Relaxed structures: I4mm Pb2ZrTiO6(110) [perovskite (100)] on Fm-3m LaN(100)

2 cells of Pb2ZrTiO6(110) on 5 of LaN(100), with [001] along [01-3]; the film is strained by +4.1% and +0.9% in the plane and −1.5% along its normal. The learned potential PET-MAD placed the film on the substrate, for up to three pairs of terminations. DFT then relaxed up to 6 Å on each side of the interface, with the rest of the substrate held and the rest of the film rigid, and the same atoms of each slab alone.

The interface (45 La, 45 N, 60 O, 20 Pb, 10 Ti and 10 Zr atoms), relaxed in r2SCAN+rVV10:
190
Lattice="3.7406 7.4812 0 -7.4812 3.7406 0 0 0 56" pbc="T T F"
La -7.479 3.743 7.447
La -3.738 3.743 7.447
La 0.002 3.743 7.447
La -3.738 7.483 7.447
La 0.002 7.484 7.447
N -1.877 1.858 7.54
N -5.617 5.598 7.54
N -1.877 5.598 7.54
N 1.864 5.598 7.54
N -1.877 9.339 7.54
N -0.004 0.003 9.892
N -3.744 3.743 9.892
N -0.004 3.743 9.892
N -3.744 7.484 9.892
N -0.004 7.484 9.892
La -1.868 1.871 9.973
La -5.608 5.611 9.973
La -1.868 5.611 9.973
La 1.873 5.611 9.973
La -1.868 9.352 9.973
La 0 0 12.568
N -1.87 1.87 12.568
La -3.741 3.741 12.568
La 0 3.741 12.568
N -5.611 5.611 12.568
N -1.87 5.611 12.568
N 1.87 5.611 12.568
La -3.741 7.481 12.568
La 0 7.481 12.568
N -1.87 9.351 12.568
N 0 0 15.213
La -1.87 1.87 15.213
N -3.741 3.741 15.213
N 0 3.741 15.213
La -5.611 5.611 15.213
La -1.87 5.611 15.213
La 1.87 5.611 15.213
N -3.741 7.481 15.213
N 0 7.481 15.213
La -1.87 9.351 15.213
La 0 0 17.858
N -1.87 1.87 17.858
La -3.741 3.741 17.858
La 0 3.741 17.858
N -5.611 5.611 17.858
N -1.87 5.611 17.858
N 1.87 5.611 17.858
La -3.741 7.481 17.858
La 0 7.481 17.858
N -1.87 9.351 17.858
N 0 0 20.503
La -1.87 1.87 20.503
N -3.741 3.741 20.503
N 0 3.741 20.503
La -5.611 5.611 20.503
La -1.87 5.611 20.503
La 1.87 5.611 20.503
N -3.741 7.481 20.503
N 0 7.481 20.503
La -1.87 9.351 20.503
La 0 0 23.148
N -1.87 1.87 23.148
La -3.741 3.741 23.148
La 0 3.741 23.148
N -5.611 5.611 23.148
N -1.87 5.611 23.148
N 1.87 5.611 23.148
La -3.741 7.481 23.148
La 0 7.481 23.148
N -1.87 9.351 23.148
N -3.685 3.828 25.721
N -3.784 7.513 25.692
La -1.967 9.31 25.732
La -1.867 1.846 25.78
N -0.015 3.767 25.839
La -5.565 5.627 25.779
La -1.889 5.589 25.785
La 1.865 5.632 25.824
N 0.079 7.499 25.843
N 3.67 7.51 25.864
N -1.879 9.18 28.061
La -3.913 3.69 28.309
N -5.425 5.711 28.268
La 0.158 3.575 28.368
N -1.912 5.487 28.362
La -0.078 7.588 28.422
N -1.974 2.018 28.548
N 1.679 5.669 28.535
La -3.695 11.122 28.634
La -3.725 7.579 28.684
O -5.52 3.691 30.089
Ti -1.842 5.385 30.185
O 0.033 1.702 30.525
O -0.246 4.619 30.549
O -2.958 3.952 30.605
O -2.097 7.16 30.559
O -3.884 9.612 30.56
Zr -1.935 2.132 30.684
Zr 1.624 5.624 30.692
O -5.284 7.245 30.668
O 1.118 7.734 30.673
Ti -5.643 5.361 30.758
Pb -1.97 9.199 31.63
O -5.32 4.905 32.576
O -1.533 2.358 32.832
O 0.873 5.98 32.775
O -3.555 8.033 32.997
Pb -2.78 5.89 33.071
Pb 2.974 7.651 33.096
Pb 1.203 3.626 33.25
Ti -1.697 2.756 34.73
Zr -5.305 4.457 34.724
Zr 0.298 6.423 34.722
O -1.599 7.132 34.724
O -2.546 10.026 34.736
O 0.301 1.531 34.796
O -3.384 3.447 34.787
O -0.66 4.331 34.75
O -4.234 6.21 34.844
O 1.429 8.104 34.791
Ti -3.476 8.438 34.812
O 2.221 5.233 34.979
O -1.504 2.408 36.681
Pb -2.567 5.779 36.658
Pb 3.044 7.65 36.658
O -3.374 8.019 36.681
Pb 1.172 3.909 36.85
O -5.253 4.277 36.827
O 0.357 6.147 36.827
Pb -0.698 9.52 36.85
O 0.377 1.534 38.737
Zr -1.569 2.712 38.734
O -3.474 3.372 38.731
O -0.472 4.381 38.734
Ti -5.356 4.647 38.734
O 2.137 5.242 38.731
O -4.333 6.185 38.73
Ti 0.255 6.518 38.734
O -1.494 7.145 38.737
O 1.278 8.056 38.73
Zr -3.439 8.323 38.734
O -2.342 9.992 38.734
Pb 1.173 3.909 40.616
O -5.245 4.279 40.639
O 0.366 6.149 40.639
Pb -0.697 9.52 40.616
O -1.513 2.407 40.785
Pb -2.568 5.779 40.807
Pb 3.043 7.649 40.807
O -3.383 8.018 40.785
O 0.267 1.502 42.689
Ti -1.616 2.777 42.692
O -3.364 3.405 42.695
O -0.592 4.315 42.687
Zr -5.309 4.583 42.692
O 2.247 5.275 42.695
O -4.213 6.251 42.692
Zr 0.302 6.453 42.692
O -1.604 7.113 42.689
O 1.398 8.122 42.692
Ti -3.486 8.388 42.692
O -2.463 9.926 42.687
O -1.507 2.415 44.595
Pb -2.622 5.758 44.554
Pb 2.989 7.628 44.554
O -3.377 8.026 44.595
Pb 1.239 3.917 44.696
O -5.219 4.25 44.73
O 0.392 6.12 44.73
Pb -0.631 9.528 44.696
O -4.113 6.071 46.537
O 1.498 7.941 46.537
O -3.492 3.197 46.591
O 2.119 5.068 46.591
O 0.457 1.691 46.701
Zr -1.489 2.735 46.679
Ti -5.376 4.614 46.676
Ti 0.235 6.484 46.676
O -1.414 7.302 46.701
Zr -3.36 8.346 46.679
O -0.572 4.514 46.773
O -2.442 10.125 46.773
Pb -4.313 2.225 48.503
Pb 1.298 4.095 48.503
O -4.937 4.443 48.504
Pb -2.943 5.707 48.53
O 0.674 6.313 48.504
Pb 2.668 7.577 48.53
O -1.826 2.214 48.618
O -3.696 7.825 48.618

The strained slab of I4mm Pb2ZrTiO6(110) [perovskite (100)] alone (60 O, 20 Pb, 10 Ti and 10 Zr atoms), relaxed in r2SCAN+rVV10:
100
Lattice="3.7406 7.4812 0 -7.4812 3.7406 0 0 0 32" pbc="T T F"
O 0.353 1.552 7.023
O 2.07 5.373 7
O -2.405 10.043 7.119
O -3.369 3.409 7.25
O -0.679 4.523 7.165
O -4.384 6.117 7.166
O 1.11 8.038 7.241
Zr -1.434 2.674 7.277
Ti -5.474 4.582 7.309
Ti 0.514 6.263 7.345
O -1.656 7.238 7.284
Zr -3.467 8.327 7.255
Pb -0.603 9.181 8.533
Pb -2.537 5.478 8.559
O -5.45 4.407 9.086
O 0.453 6.121 9.142
O -1.423 2.442 9.224
O -3.623 8.202 9.187
Pb 3.062 7.557 9.43
Pb 1.403 3.714 9.524
O 1.374 8.109 11.145
O 0.261 1.486 11.174
Ti -1.633 2.783 11.176
O -3.347 3.447 11.216
O -0.588 4.31 11.192
Zr -5.255 4.533 11.16
O 2.196 5.233 11.202
O -4.392 6.311 11.15
Zr 0.194 6.475 11.18
O -1.67 7.21 11.195
Ti -3.405 8.355 11.17
O -2.573 9.959 11.201
Pb -2.596 5.784 13.042
Pb 3.014 7.654 13.042
O -1.533 2.413 13.065
O -3.404 8.024 13.065
Pb 1.143 3.913 13.233
O -5.283 4.282 13.211
O 0.328 6.152 13.211
Pb -0.727 9.524 13.233
O 0.347 1.539 15.121
Zr -1.598 2.717 15.118
O -3.503 3.377 15.115
O -0.501 4.385 15.118
Ti -5.386 4.652 15.118
O 2.108 5.247 15.115
O -4.362 6.19 15.113
Ti 0.225 6.522 15.118
O -1.523 7.15 15.121
O 1.249 8.06 15.113
Zr -3.468 8.328 15.118
O -2.372 9.996 15.118
Pb 1.144 3.914 17
O -5.274 4.283 17.023
O 0.337 6.153 17.023
Pb -0.726 9.524 17
O -1.542 2.411 17.169
Pb -2.598 5.784 17.191
Pb 3.013 7.654 17.191
O -3.412 8.022 17.169
O 0.237 1.506 19.073
Ti -1.645 2.782 19.076
O -3.393 3.409 19.079
O -0.622 4.319 19.071
Zr -5.339 4.587 19.076
O 2.217 5.28 19.079
O -4.242 6.256 19.076
Zr 0.272 6.457 19.076
O -1.633 7.117 19.073
O 1.369 8.126 19.076
Ti -3.515 8.393 19.076
O -2.492 9.93 19.071
Pb -2.651 5.763 20.938
Pb 2.96 7.633 20.938
O -1.537 2.42 20.979
O -3.407 8.031 20.979
Pb 1.21 3.922 21.08
O -5.249 4.254 21.114
O 0.362 6.125 21.114
Pb -0.661 9.533 21.08
O -4.142 6.075 22.921
O 1.469 7.945 22.921
O -3.521 3.202 22.974
O 2.09 5.072 22.974
O 0.427 1.696 23.085
Zr -1.519 2.74 23.063
Ti -5.406 4.618 23.06
Ti 0.205 6.488 23.06
O -1.443 7.307 23.085
Zr -3.389 8.351 23.063
O -0.602 4.519 23.157
O -2.472 10.129 23.157
Pb -4.342 2.229 24.887
Pb 1.269 4.099 24.887
O -4.966 4.447 24.888
Pb -2.973 5.711 24.913
O 0.645 6.318 24.888
Pb 2.638 7.581 24.913
O -1.855 2.218 25.002
O -3.726 7.829 25.002

The interface (45 La, 45 N, 60 O, 20 Pb, 10 Ti and 10 Zr atoms), relaxed in r2SCAN+rVV10:
190
Lattice="3.7406 7.4812 0 -7.4812 3.7406 0 0 0 56" pbc="T T F"
La -7.479 3.743 7.385
La -3.738 3.743 7.385
La 0.002 3.743 7.385
La -3.738 7.483 7.385
La 0.002 7.484 7.385
N -1.877 1.858 7.478
N -5.617 5.598 7.478
N -1.877 5.598 7.478
N 1.864 5.598 7.478
N -1.877 9.339 7.478
N -0.004 0.003 9.83
N -3.744 3.743 9.83
N -0.004 3.743 9.83
N -3.744 7.484 9.83
N -0.004 7.484 9.83
La -1.868 1.871 9.911
La -5.608 5.611 9.911
La -1.868 5.611 9.911
La 1.873 5.611 9.911
La -1.868 9.352 9.911
La 0 0 12.506
N -1.87 1.87 12.506
La -3.741 3.741 12.506
La 0 3.741 12.506
N -5.611 5.611 12.506
N -1.87 5.611 12.506
N 1.87 5.611 12.506
La -3.741 7.481 12.506
La 0 7.481 12.506
N -1.87 9.351 12.506
N 0 0 15.151
La -1.87 1.87 15.151
N -3.741 3.741 15.151
N 0 3.741 15.151
La -5.611 5.611 15.151
La -1.87 5.611 15.151
La 1.87 5.611 15.151
N -3.741 7.481 15.151
N 0 7.481 15.151
La -1.87 9.351 15.151
La 0 0 17.796
N -1.87 1.87 17.796
La -3.741 3.741 17.796
La 0 3.741 17.796
N -5.611 5.611 17.796
N -1.87 5.611 17.796
N 1.87 5.611 17.796
La -3.741 7.481 17.796
La 0 7.481 17.796
N -1.87 9.351 17.796
N 0 0 20.441
La -1.87 1.87 20.441
N -3.741 3.741 20.441
N 0 3.741 20.441
La -5.611 5.611 20.441
La -1.87 5.611 20.441
La 1.87 5.611 20.441
N -3.741 7.481 20.441
N 0 7.481 20.441
La -1.87 9.351 20.441
La 0 0 23.086
N -1.87 1.87 23.086
La -3.741 3.741 23.086
La 0 3.741 23.086
N -5.611 5.611 23.086
N -1.87 5.611 23.086
N 1.87 5.611 23.086
La -3.741 7.481 23.086
La 0 7.481 23.086
N -1.87 9.351 23.086
La -1.816 5.581 25.717
La 1.88 5.587 25.73
La -1.85 9.346 25.724
La -1.839 1.855 25.781
N 0.042 3.695 25.753
La -5.635 5.602 25.769
N -3.742 7.426 25.791
N 0.007 7.528 25.79
N 3.681 7.499 25.805
N -3.719 3.754 25.902
N -1.811 5.624 28.112
N 1.786 5.598 28.148
N -2.12 9.341 28.069
N -1.997 1.848 28.314
La -3.701 3.791 28.308
N -5.592 5.576 28.271
La -3.613 7.392 28.26
La -0.026 7.522 28.358
La -3.822 11.057 28.355
La 0.138 3.81 28.452
Pb -5.691 5.062 30.701
Pb -2.154 2.027 30.758
O 0.756 3.315 30.832
O -0.599 8.707 30.795
O -3.315 5.362 30.923
O 2.509 7.355 30.973
Pb -1.075 6.015 31.085
Pb -4.503 8.829 31.076
Zr -1.257 9.094 32.7
O -3.161 9.816 32.697
O -1.315 4.409 32.781
O 1.635 5.319 32.816
O -2.082 7.077 32.795
O -4.013 3.465 32.948
Zr 0.491 3.559 32.893
Ti -3.382 5.278 32.876
O -0.298 1.538 33.041
O -4.979 6.171 32.957
Ti 2.461 7.461 32.951
O 0.783 8.139 33.153
Pb -2.463 2.797 34.797
O -3.031 5.2 34.773
O 2.704 6.963 34.787
Pb -4.106 8.476 34.77
O 0.697 3.342 34.918
Pb -6.066 4.769 34.947
Pb -0.521 6.635 34.888
O -1.236 8.928 34.871
O -0.171 1.518 36.809
O -4.032 3.322 36.804
Ti 0.556 3.654 36.809
O -1.193 4.282 36.812
O 1.579 5.192 36.804
Zr -3.138 5.46 36.809
O -5.043 6.12 36.806
O -2.041 7.128 36.809
Zr 2.473 7.33 36.809
O 0.568 7.99 36.806
Ti -1.315 9.265 36.809
O -3.063 9.893 36.812
O 0.668 3.285 38.714
Pb -6.007 4.786 38.691
Pb -0.396 6.657 38.691
O -1.203 8.896 38.714
Pb -2.267 2.916 38.882
O -3.082 5.154 38.86
O 2.529 7.024 38.86
Pb -4.137 8.527 38.882
O -0.291 1.452 40.762
O -3.912 3.388 40.767
Zr 0.603 3.59 40.767
O -1.303 4.249 40.764
O 1.699 5.258 40.767
Ti -3.185 5.525 40.767
O -4.933 6.152 40.77
O -2.162 7.062 40.762
Ti 2.426 7.395 40.767
O 0.678 8.023 40.77
Zr -1.268 9.2 40.767
O -3.173 9.86 40.764
Pb -2.266 2.916 42.649
Pb -4.136 8.527 42.649
O -3.073 5.156 42.671
O 2.538 7.026 42.671
O 0.659 3.284 42.817
Pb -6.008 4.786 42.84
Pb -0.397 6.656 42.84
O -1.212 8.895 42.817
O -0.164 1.506 44.742
O -4.09 3.355 44.68
Ti 0.554 3.679 44.697
O -1.175 4.31 44.679
O 1.521 5.225 44.68
Zr -3.139 5.446 44.7
O -5.045 6.123 44.725
O -2.034 7.117 44.742
Zr 2.471 7.316 44.7
O 0.566 7.994 44.725
Ti -1.316 9.29 44.697
O -3.045 9.921 44.679
Pb -6.026 4.76 46.61
Pb -0.415 6.63 46.61
O 0.663 3.352 46.672
O -1.208 8.963 46.672
O -3.092 5.218 46.763
O 2.519 7.089 46.763
Pb -2.251 2.772 47.15
Pb -4.122 8.383 47.15
Ti -3.176 5.507 48.528
Ti 2.435 7.378 48.528
O -0.366 1.492 48.648
Zr 0.584 3.605 48.608
O -2.236 7.103 48.648
Zr -1.286 9.216 48.608
O -3.978 3.437 48.694
O -1.29 4.335 48.685
O 1.632 5.307 48.694
O -4.894 6.217 48.655
O 0.717 8.087 48.655
O -3.16 9.946 48.685

The strained slab of I4mm Pb2ZrTiO6(110) [perovskite (100)] alone (60 O, 20 Pb, 10 Ti and 10 Zr atoms), relaxed in r2SCAN+rVV10:
100
Lattice="3.7406 7.4812 0 -7.4812 3.7406 0 0 0 32" pbc="T T F"
O 1.065 3.308 7.104
O -0.805 8.919 7.104
Pb -2.58 2.919 7.215
Pb -5.758 4.896 7.198
O -3.404 5.068 7.211
Pb -0.147 6.767 7.197
O 2.207 6.939 7.211
Pb -4.45 8.529 7.215
O -1.33 4.399 8.941
O -3.2 10.009 8.942
O -0.448 1.516 9.005
Zr 0.468 3.517 9.035
Ti -3.137 5.471 9.034
O -2.319 7.127 9.006
Ti 2.474 7.341 9.034
Zr -1.403 9.128 9.035
O -3.827 3.23 9.126
O 1.783 5.1 9.127
O -5.027 5.904 9.178
O 0.584 7.774 9.178
Pb -2.445 2.805 11.029
O -3.082 5.089 10.982
O 2.529 6.959 10.982
Pb -4.315 8.417 11.029
O 0.717 3.283 11.114
O -1.153 8.894 11.114
Pb -5.972 4.764 11.157
Pb -0.361 6.634 11.157
O -0.162 1.487 13.023
O -4.023 3.292 13.018
Ti 0.565 3.624 13.022
O -1.184 4.252 13.025
O 1.588 5.162 13.018
Zr -3.129 5.43 13.022
O -5.034 6.089 13.019
O -2.032 7.098 13.023
Zr 2.482 7.3 13.022
O 0.577 7.96 13.019
Ti -1.305 9.235 13.022
O -3.054 9.863 13.025
O 0.677 3.255 14.927
Pb -5.998 4.756 14.904
Pb -0.387 6.626 14.904
O -1.194 8.866 14.927
Pb -2.258 2.885 15.095
O -3.073 5.124 15.073
O 2.538 6.994 15.073
Pb -4.128 8.496 15.095
O -0.282 1.421 16.975
O -3.902 3.358 16.98
Zr 0.612 3.559 16.98
O -1.293 4.219 16.977
O 1.708 5.228 16.98
Ti -3.176 5.495 16.98
O -4.924 6.122 16.983
O -2.152 7.032 16.975
Ti 2.435 7.365 16.98
O 0.687 7.992 16.983
Zr -1.258 9.17 16.98
O -3.164 9.83 16.977
Pb -2.257 2.886 18.862
O -3.064 5.126 18.885
O 2.547 6.996 18.885
Pb -4.127 8.497 18.862
O 0.668 3.254 19.031
O -1.203 8.865 19.031
Pb -5.999 4.756 19.053
Pb -0.388 6.626 19.053
O -4.08 3.325 20.893
Ti 0.563 3.649 20.91
O -1.165 4.28 20.892
O 1.531 5.195 20.893
Zr -3.13 5.416 20.914
O -5.036 6.093 20.938
Zr 2.481 7.286 20.914
O 0.575 7.963 20.938
Ti -1.307 9.26 20.91
O -3.036 9.891 20.892
O -0.155 1.476 20.955
O -2.025 7.087 20.955
Pb -6.017 4.73 22.823
Pb -0.406 6.6 22.823
O 0.672 3.322 22.886
O -1.198 8.933 22.886
O -3.083 5.188 22.976
O 2.528 7.058 22.976
Pb -2.242 2.742 23.364
Pb -4.112 8.353 23.364
Ti -3.167 5.477 24.741
Ti 2.444 7.347 24.741
Zr 0.593 3.575 24.822
Zr -1.277 9.186 24.822
O -0.357 1.462 24.861
O -3.969 3.407 24.907
O -1.281 4.304 24.898
O 1.642 5.277 24.907
O -4.885 6.186 24.868
O -2.227 7.073 24.861
O 0.726 8.057 24.868
O -3.151 9.915 24.898
